Relaxed crystal structures

In4Ga2O9 (Cmcm), relaxed in r2SCAN:
{"group": "Cmcm", "cell": {"a": 10.121, "b": 5.845, "c": 12.276}, "sites": [["In", "4a", 0, 0, 0], ["In", "4c", 0, 0.3337, 0.25], ["In", "8e", 0.3302, 0, 0], ["Ga", "8g", 0.1666, 0.8335, 0.25], ["O", "4c", 0, 0.9742, 0.25], ["O", "8f", 0, 0.3334, 0.0801], ["O", "8g", 0.1797, 0.5133, 0.25], ["O", "16h", 0.1667, 0.1667, 0.5863]]}

Zn4Sb2O9 (P-3c1), relaxed in r2SCAN:
{"group": "P-3c1", "cell": {"a": 5.206, "c": 13.995}, "sites": [["Sb", "4c", 0, 0, 0.3566], ["Zn", "4d", "1/3", "2/3", 0.0208], ["Zn", "4d", "1/3", "2/3", 0.3101], ["O", "6f", 0.2842, 0, 0.25], ["O", "12g", 0.3502, 0.3235, 0.0856]]}

Cd4O(PO4)2 (P21/c), relaxed in r2SCAN:
{"group": "P2_1/c", "cell": {"a": 10.619, "b": 8.463, "c": 10.787, "beta": 124.35}, "sites": [["Cd", "4e", 0.006, 0.1952, -0.003], ["Cd", "4e", 0.2875, 0.7345, 0.9558], ["Cd", "4e", 0.3497, 0.1882, 0.519], ["Cd", "4e", 0.3796, 0.033, 0.82], ["P", "4e", -0.0021, 0.5173, 0.2084], ["P", "4e", 0.3471, 0.4892, 0.7385], ["O", "4e", 0.0093, 0.0049, 0.1538], ["O", "4e", 0.0581, 0.6383, 0.8833], ["O", "4e", 0.1019, 0.1541, 0.3973], ["O", "4e", 0.1617, 0.5595, 0.2577], ["O", "4e", 0.2677, 0.6263, 0.626], ["O", "4e", 0.2827, 0.1748, 0.1639], ["O", "4e", 0.3296, 0.5111, 0.8687], ["O", "4e", 0.477, -0.0107, 0.6927], ["O", "4e", 0.5127, 0.1705, 0.0194]]}

In4Al2O9 (Cmcm), relaxed in r2SCAN:
{"group": "Cmcm", "cell": {"a": 9.963, "b": 5.754, "c": 12.183}, "sites": [["In", "4a", 0, 0, 0], ["In", "4c", 0, 0.334, 0.25], ["In", "8e", 0.3287, 0, 0], ["Al", "8g", 0.1666, 0.8335, 0.25], ["O", "4c", 0, 0.9621, 0.25], ["O", "8f", 0, 0.3339, 0.081], ["O", "8g", 0.186, 0.5195, 0.25], ["O", "16h", 0.1665, 0.1668, 0.59]]}
